Relaxed structures: Pm-3m K3OI(100) on I-4 Cu2ZnSnS4(001)

2 cells of K3OI(100) on 2 of Cu2ZnSnS4(001), with [01-1] along [110]; the film is strained by +2.6% and +2.6% in the plane and −0.9% along its normal. The learned potential PET-MAD placed the film on the substrate, for up to three pairs of terminations. DFT then relaxed up to 6 Å on each side of the interface, with the rest of the substrate held and the rest of the film rigid, and the same atoms of each slab alone.

The interface (20 Cu, 8 I, 24 K, 8 O, 40 S, 10 Sn and 10 Zn atoms), relaxed in r2SCAN+rVV10:
120
Lattice="5.3958 5.3958 0 -5.3958 5.3958 0 0 0 60.48" pbc="T T F"
Sn -2.011 4.812 7.16
Cu -0.123 2.827 8.079
S 1.45 4.235 8.278
S 3.944 6.588 8.279
S -4.053 4.078 8.38
S -1.204 6.821 8.361
Zn 2.673 2.724 9.45
Zn 2.616 7.963 9.535
Cu 0.039 0.102 9.551
Cu -0.026 5.345 9.612
S 4.023 4.155 10.895
S -1.45 4.073 10.966
S 1.371 6.588 10.985
S -3.949 6.685 10.95
Sn 0.007 2.693 12.292
Cu -2.689 5.389 12.334
Cu 2.738 5.356 12.328
Sn -0.009 8.102 12.276
S -3.968 4.091 13.726
S 1.427 4.091 13.726
S -1.427 6.701 13.726
S 3.968 6.701 13.726
Zn 0 0 15.026
Cu -2.698 2.698 15.026
Cu 2.698 2.698 15.026
Zn 0 5.396 15.026
S 1.305 1.427 16.326
S -1.305 3.968 16.326
S 1.305 6.823 16.326
S -1.305 9.364 16.326
Cu 0 2.698 17.718
Sn -2.698 5.396 17.718
Sn 2.698 5.396 17.718
Cu 0 8.094 17.718
S -1.27 1.393 19.11
S 1.27 4.003 19.11
S -1.27 6.789 19.11
S 1.27 9.399 19.11
Cu 0 0 20.41
Zn -2.698 2.698 20.41
Zn 2.698 2.698 20.41
Cu 0 5.396 20.41
S -1.393 4.125 21.71
S 4.003 4.125 21.71
S -4.003 6.666 21.71
S 1.393 6.666 21.71
Sn 0 2.698 23.103
Cu -2.698 5.396 23.103
Cu 2.698 5.396 23.103
Sn 0 8.094 23.103
S -3.968 4.091 24.495
S 1.427 4.091 24.495
S -1.427 6.701 24.495
S 3.968 6.701 24.495
Zn 0 0 25.795
Cu -2.698 2.698 25.795
Cu 2.698 2.698 25.795
Zn 0 5.396 25.795
S 1.305 1.427 27.095
S -1.305 3.968 27.095
S 1.305 6.823 27.095
S -1.305 9.364 27.095
Cu 0.006 2.707 28.48
Sn -2.716 5.374 28.48
Sn 2.715 5.421 28.496
Cu 0.037 8.126 28.495
S -1.152 6.659 29.821
S -1.278 1.446 29.884
S 1.329 3.964 29.858
S 1.233 9.462 29.923
Zn -2.543 7.956 31.064
Zn -2.669 2.76 31.218
Cu 0.051 0.139 31.288
Cu -0.013 5.231 31.33
S -1.282 9.432 32.443
S 1.342 1.62 32.498
S 1.104 6.98 32.46
S -1.425 4.02 32.671
Sn 1.893 4.769 33.138
Cu -2.968 5.392 33.489
K 5.059 5.705 34.797
K 2.261 8.059 35.007
O 2.108 5.052 35.116
K -0.555 5.228 35.34
K -2.805 7.817 35.284
O -3.177 5.234 35.409
I -0.462 2.494 37.823
K 2.293 5.199 37.805
K -3.287 5.125 37.889
I -0.405 7.866 37.897
K 2.245 2.478 40.426
O -3.148 5.176 40.425
K -0.449 5.175 40.425
O 2.248 5.176 40.425
K 4.946 5.175 40.425
K 2.245 7.874 40.426
I -0.452 2.477 43.032
K -3.148 5.176 43.032
K 2.247 5.176 43.032
I -0.452 7.873 43.032
K 2.245 2.478 45.639
O -3.148 5.176 45.639
K -0.449 5.175 45.639
O 2.248 5.176 45.639
K 4.946 5.175 45.639
K 2.245 7.874 45.639
I -0.452 2.477 48.245
K -3.148 5.176 48.246
K 2.247 5.176 48.246
I -0.452 7.873 48.245
K 2.254 2.484 50.812
K -0.447 5.173 50.809
K 4.949 5.173 50.809
K 2.254 7.88 50.812
O -3.147 5.177 50.875
O 2.249 5.177 50.875
I -0.454 2.479 53.24
I -0.454 7.874 53.24
K -3.147 5.177 53.372
K 2.249 5.177 53.372

The strained slab of Pm-3m K3OI(100) alone (8 I, 24 K and 8 O atoms), relaxed in r2SCAN+rVV10:
40
Lattice="5.3958 5.3958 0 -5.3958 5.3958 0 0 0 32" pbc="T T F"
K 2.263 2.507 6.888
K -0.43 5.202 6.89
K 4.966 5.202 6.89
K 2.263 7.903 6.888
O -3.134 5.202 7.022
O 2.262 5.202 7.022
I -0.436 2.502 9.504
I -0.436 7.898 9.504
K -3.132 5.203 9.566
K 2.263 5.203 9.566
K 2.262 2.505 12.16
O -3.131 5.202 12.16
K -0.432 5.201 12.16
O 2.265 5.202 12.16
K 4.963 5.201 12.16
K 2.262 7.901 12.16
I -0.435 2.504 14.766
K -3.131 5.202 14.767
K 2.264 5.202 14.767
I -0.435 7.9 14.766
K 2.262 2.505 17.373
O -3.131 5.202 17.373
K -0.432 5.201 17.373
O 2.265 5.202 17.373
K 4.963 5.201 17.373
K 2.262 7.901 17.373
I -0.435 2.504 19.98
K -3.131 5.202 19.98
K 2.264 5.202 19.98
I -0.435 7.9 19.98
K 2.271 2.51 22.547
K -0.43 5.199 22.543
K 4.966 5.199 22.543
K 2.271 7.906 22.547
O -3.13 5.203 22.609
O 2.266 5.203 22.609
I -0.437 2.505 24.974
I -0.437 7.901 24.974
K -3.13 5.203 25.106
K 2.266 5.203 25.106

The interface (20 Cu, 8 I, 24 K, 8 O, 40 S, 10 Sn and 10 Zn atoms), relaxed in r2SCAN+rVV10:
120
Lattice="5.3958 5.3958 0 -5.3958 5.3958 0 0 0 60.48" pbc="T T F"
Cu 2.668 2.717 7.147
Zn 0.033 10.752 7.319
S -1.291 3.991 7.707
S 1.276 6.786 7.702
S 1.306 1.464 8.102
S -1.312 9.31 8.098
Cu -0.228 2.874 9.319
Sn -2.445 5.202 9.294
Sn 2.458 5.595 9.285
Cu 0.237 7.917 9.316
S -1.304 1.371 10.69
S 1.247 4.002 10.688
S -1.238 6.794 10.694
S 1.303 9.428 10.686
Zn -2.701 2.701 11.997
Zn 2.698 2.699 11.968
Cu 0.001 5.392 12.011
Cu 5.391 5.397 11.98
S -1.393 4.125 13.287
S 4.003 4.125 13.287
S -4.003 6.666 13.287
S 1.393 6.666 13.287
Sn 0 2.698 14.679
Cu -2.698 5.396 14.679
Cu 2.698 5.396 14.679
Sn 0 8.094 14.679
S -3.968 4.091 16.072
S 1.427 4.091 16.072
S -1.427 6.701 16.072
S 3.968 6.701 16.072
Zn 0 0 17.372
Cu -2.698 2.698 17.372
Cu 2.698 2.698 17.372
Zn 0 5.396 17.372
S 1.305 1.427 18.672
S -1.305 3.968 18.672
S 1.305 6.823 18.672
S -1.305 9.364 18.672
Cu 0 2.698 20.064
Sn -2.698 5.396 20.064
Sn 2.698 5.396 20.064
Cu 0 8.094 20.064
S -1.27 1.393 21.456
S 1.27 4.003 21.456
S -1.27 6.789 21.456
S 1.27 9.399 21.456
Cu 0 0 22.756
Zn -2.698 2.698 22.756
Zn 2.698 2.698 22.756
Cu 0 5.396 22.756
S -1.393 4.125 24.056
S 4.003 4.125 24.056
S -4.003 6.666 24.056
S 1.393 6.666 24.056
Sn 0 2.698 25.448
Cu -2.698 5.396 25.448
Cu 2.698 5.396 25.448
Sn 0 8.094 25.448
S -3.968 4.091 26.841
S 1.427 4.091 26.841
S -1.427 6.701 26.841
S 3.968 6.701 26.841
Zn 0 0 28.137
Cu -2.697 2.698 28.137
Cu 2.698 2.698 28.142
Zn 0.001 5.396 28.153
S 1.244 1.49 29.432
S 1.334 6.814 29.45
S -1.249 9.309 29.432
S -1.332 3.978 29.451
Sn -2.793 5.409 30.799
Sn 2.79 5.385 30.809
Cu 0.018 2.832 30.912
Cu -0.019 7.966 30.901
S -1.21 1.369 32.247
S 1.198 9.436 32.232
S 1.526 3.917 32.287
Cu 0.001 5.383 32.31
S -1.512 6.862 32.276
Zn -2.706 2.71 33.344
K 0.177 2.752 35.036
K 2.752 5.22 35.009
K -2.819 5.624 34.986
K -0.23 8.097 34.998
O -2.716 2.72 35.154
O 2.674 2.722 35.45
I -0.021 0.029 37.726
I -0.018 5.426 37.716
K -2.721 2.73 37.769
K 2.698 2.731 37.897
O -2.717 2.726 40.412
K -0.019 2.725 40.412
O 2.679 2.726 40.412
K -2.72 5.424 40.412
K 2.676 5.424 40.412
K -0.019 8.121 40.412
I -0.021 0.028 43.019
K -2.717 2.726 43.019
K 2.678 2.726 43.019
I -0.021 5.423 43.019
O -2.717 2.726 45.625
K -0.019 2.725 45.625
O 2.679 2.726 45.625
K -2.72 5.424 45.626
K 2.676 5.424 45.626
K -0.019 8.121 45.625
I -0.021 0.028 48.232
K -2.717 2.726 48.232
K 2.678 2.726 48.232
I -0.021 5.423 48.232
K -0.016 2.723 50.796
K -2.711 5.43 50.799
K 2.685 5.43 50.799
K -0.016 8.119 50.796
O -2.716 2.727 50.862
O 2.68 2.727 50.862
I -0.023 0.029 53.226
I -0.023 5.425 53.226
K -2.716 2.727 53.358
K 2.68 2.727 53.358

The interface (20 Cu, 8 I, 24 K, 8 O, 40 S, 10 Sn and 10 Zn atoms), relaxed in r2SCAN+rVV10:
120
Lattice="5.3958 5.3958 0 -5.3958 5.3958 0 0 0 60.48" pbc="T T F"
Cu 2.668 2.717 7.236
Zn 0.033 10.752 7.408
S -1.291 3.991 7.796
S 1.276 6.786 7.791
S 1.306 1.464 8.191
S -1.312 9.31 8.187
Cu -0.228 2.874 9.408
Sn -2.445 5.202 9.383
Sn 2.458 5.595 9.374
Cu 0.237 7.917 9.405
S -1.304 1.371 10.78
S 1.247 4.002 10.777
S -1.238 6.794 10.783
S 1.303 9.428 10.776
Zn -2.701 2.701 12.086
Zn 2.698 2.699 12.057
Cu 0.001 5.392 12.1
Cu 5.391 5.397 12.069
S -1.393 4.125 13.376
S 4.003 4.125 13.376
S -4.003 6.666 13.376
S 1.393 6.666 13.376
Sn 0 2.698 14.769
Cu -2.698 5.396 14.769
Cu 2.698 5.396 14.769
Sn 0 8.094 14.769
S -3.968 4.091 16.161
S 1.427 4.091 16.161
S -1.427 6.701 16.161
S 3.968 6.701 16.161
Zn 0 0 17.461
Cu -2.698 2.698 17.461
Cu 2.698 2.698 17.461
Zn 0 5.396 17.461
S 1.305 1.427 18.761
S -1.305 3.968 18.761
S 1.305 6.823 18.761
S -1.305 9.364 18.761
Cu 0 2.698 20.153
Sn -2.698 5.396 20.153
Sn 2.698 5.396 20.153
Cu 0 8.094 20.153
S -1.27 1.393 21.545
S 1.27 4.003 21.545
S -1.27 6.789 21.545
S 1.27 9.399 21.545
Cu 0 0 22.845
Zn -2.698 2.698 22.845
Zn 2.698 2.698 22.845
Cu 0 5.396 22.845
S -1.393 4.125 24.145
S 4.003 4.125 24.145
S -4.003 6.666 24.145
S 1.393 6.666 24.145
Sn 0 2.698 25.538
Cu -2.698 5.396 25.538
Cu 2.698 5.396 25.538
Sn 0 8.094 25.538
S -3.968 4.091 26.93
S 1.427 4.091 26.93
S -1.427 6.701 26.93
S 3.968 6.701 26.93
Cu -2.684 2.713 28.232
Cu 2.684 2.685 28.228
Zn -5.377 5.409 28.218
Zn -0.018 5.386 28.241
S 1.216 1.511 29.537
S 1.369 6.775 29.511
S -1.189 9.251 29.475
S -1.367 4.013 29.577
Sn 2.803 5.267 30.841
Sn -2.78 5.493 30.93
Cu -0.042 2.81 31.033
Cu 0.081 7.971 31.013
S -1.366 1.379 32.314
S 1.473 3.935 32.357
Cu 0.147 5.603 32.382
S -1.5 6.947 32.39
S 1.097 9.622 32.353
Zn 2.02 7.642 32.826
K 3.867 4.426 34.968
K -1.586 4.516 35.096
I 1.21 7.13 35.33
I 1.107 1.742 35.371
K 1.165 4.402 37.641
O 3.851 4.448 37.571
O -1.545 4.478 37.597
K -1.599 7.173 37.648
K -1.501 1.75 37.657
K -4.258 4.497 37.656
I 1.15 1.762 40.208
K -1.547 4.46 40.208
K 3.849 4.46 40.208
I 1.15 7.157 40.208
K -1.55 1.762 42.815
K -4.244 4.459 42.815
O -1.546 4.46 42.815
K 1.152 4.459 42.815
O 3.85 4.46 42.815
K -1.55 7.158 42.815
I 1.15 1.762 45.421
K -1.547 4.46 45.422
K 3.849 4.46 45.422
I 1.15 7.157 45.421
K -1.55 1.762 48.029
K -4.244 4.459 48.028
O -1.546 4.46 48.028
K 1.152 4.459 48.028
O 3.85 4.46 48.028
K -1.55 7.158 48.029
K -1.554 4.457 50.621
K 3.841 4.457 50.621
I 1.148 1.759 50.687
I 1.148 7.154 50.687
O -1.549 4.459 53.181
O 3.847 4.459 53.181
K -1.545 1.764 53.295
K -4.24 4.457 53.295
K 1.155 4.457 53.295
K -1.545 7.16 53.295

The strained slab of Pm-3m K3OI(100) alone (8 I, 24 K and 8 O atoms), relaxed in r2SCAN+rVV10:
40
Lattice="5.3958 5.3958 0 -5.3958 5.3958 0 0 0 32" pbc="T T F"
K -1.554 4.46 6.902
K 3.841 4.46 6.902
I 1.139 1.764 7.019
I 1.139 7.16 7.019
O -1.554 4.462 9.395
O 3.841 4.462 9.395
K -1.556 1.765 9.451
K -4.247 4.461 9.45
K 1.149 4.461 9.45
K -1.556 7.16 9.451
I 1.143 1.761 12.011
K -1.554 4.46 12.011
K 3.842 4.46 12.011
I 1.143 7.157 12.011
K -1.557 1.762 14.618
K -4.251 4.459 14.617
O -1.553 4.46 14.617
K 1.145 4.459 14.617
O 3.842 4.46 14.617
K -1.557 7.158 14.618
I 1.143 1.761 17.224
K -1.554 4.46 17.224
K 3.842 4.46 17.224
I 1.143 7.157 17.224
K -1.557 1.762 19.831
K -4.251 4.459 19.831
O -1.553 4.46 19.831
K 1.145 4.459 19.831
O 3.842 4.46 19.831
K -1.557 7.158 19.831
K -1.562 4.456 22.424
K 3.834 4.456 22.424
I 1.141 1.759 22.49
I 1.141 7.154 22.49
O -1.556 4.459 24.984
O 3.84 4.459 24.984
K -1.552 1.764 25.098
K -4.248 4.457 25.097
K 1.148 4.457 25.097
K -1.552 7.16 25.098
